Relaxed structures from a DFT study of anatase TiO2 with 2 Nd for Ti and 1 O vacancy in 8 formula units; lowest arrangement found, stress-free

They can include metastable forms, forms that only their symmetry keeps from distorting, and reference structures, such as a clean host or a free molecule. Many lattices were held, and may come from another functional. Learned potentials proposed many of the starting structures, and made any amorphous part.

A crystal, started in the anatase structure (2 Nd, 15 O and 6 Ti atoms), relaxed in PBEsol with the lattice free:
23
Lattice="3.5468 3.7934 -0.3089 3.8777 -4.111 0.3204 -0.0365 0.7956 -10.6998" pbc="T T T"
O 3.727 2.927 -10.62
O 3.869 -1.053 -10.283
O 3.745 1.202 -8.932
O 3.547 -3.049 -8.614
Ti 3.565 3.086 -8.569
Nd 3.766 -0.839 -7.862
O 5.982 -1.243 -7.181
O 1.493 -0.374 -7.244
O 3.982 0.881 -6.132
O 3.486 -2.196 -5.889
Nd 1.77 1.35 -5.677
Ti 5.476 1.448 -5.329
O 1.65 -0.718 -4.201
O 5.754 0.18 -4.031
O 1.738 1.732 -3.249
Ti 1.819 0.072 -2.48
Ti 5.549 -0.595 -2.419
O 3.572 3.572 -2.337
O 3.661 -0.331 -2.184
O 5.566 0.127 -0.654
O 1.889 0.307 -0.552
Ti 3.742 0.325 -0.068
Ti 3.87 -3.634 0.255

A crystal, started in the anatase structure (2 Nd, 15 O and 6 Ti atoms), relaxed in r2SCAN+rVV10 with the lattice free:
23
Lattice="3.5473 3.7688 -0.3196 3.8806 -4.0867 0.3303 -0.0345 0.8147 -10.7504" pbc="T T T"
O 3.713 2.952 -10.678
O 3.924 -1.003 -10.341
O 3.758 1.246 -8.98
O 3.485 -2.983 -8.669
Ti 3.548 3.126 -8.615
Nd 3.748 -0.791 -7.898
O 1.473 -0.285 -7.297
O 5.979 -1.179 -7.198
O 3.979 0.907 -6.156
O 3.479 -2.158 -5.909
Nd 1.78 1.428 -5.674
Ti 5.491 1.393 -5.345
O 1.654 -0.766 -4.185
O 5.78 0.031 -4.123
O 1.73 1.692 -3.22
Ti 1.83 0.028 -2.476
Ti 5.565 -0.606 -2.434
O 3.573 3.529 -2.346
O 3.679 -0.339 -2.207
O 5.577 0.184 -0.691
O 1.903 0.27 -0.545
Ti 3.756 0.323 -0.064
Ti 3.874 -3.611 0.256

A crystal, started in the anatase structure (2 Nd, 15 O and 6 Ti atoms), relaxed in LDA with the lattice free:
23
Lattice="3.5104 3.7067 -0.3156 3.8413 -4.0215 0.3132 -0.0163 0.7816 -10.6546" pbc="T T T"
O 3.779 2.919 -10.557
O 3.941 -0.975 -10.246
O 6.899 0.76 -8.934
O 3.636 1.213 -8.899
Ti 3.51 3.073 -8.527
Nd 3.716 -0.795 -7.839
O 1.467 -0.299 -7.221
O 5.911 -1.153 -7.119
O 3.932 0.877 -6.128
O 3.462 -2.153 -5.892
Nd 1.77 1.395 -5.614
Ti 5.443 1.348 -5.333
O 1.658 -0.769 -4.168
O 5.719 0.005 -4.104
O 1.717 1.638 -3.204
Ti 1.823 -0.004 -2.455
Ti 5.517 -0.613 -2.422
O 3.551 3.411 -2.308
O 3.648 -0.388 -2.166
O 5.543 0.224 -0.719
O 1.903 0.334 -0.558
Ti 3.734 0.313 -0.067
Ti 3.847 -3.56 0.24
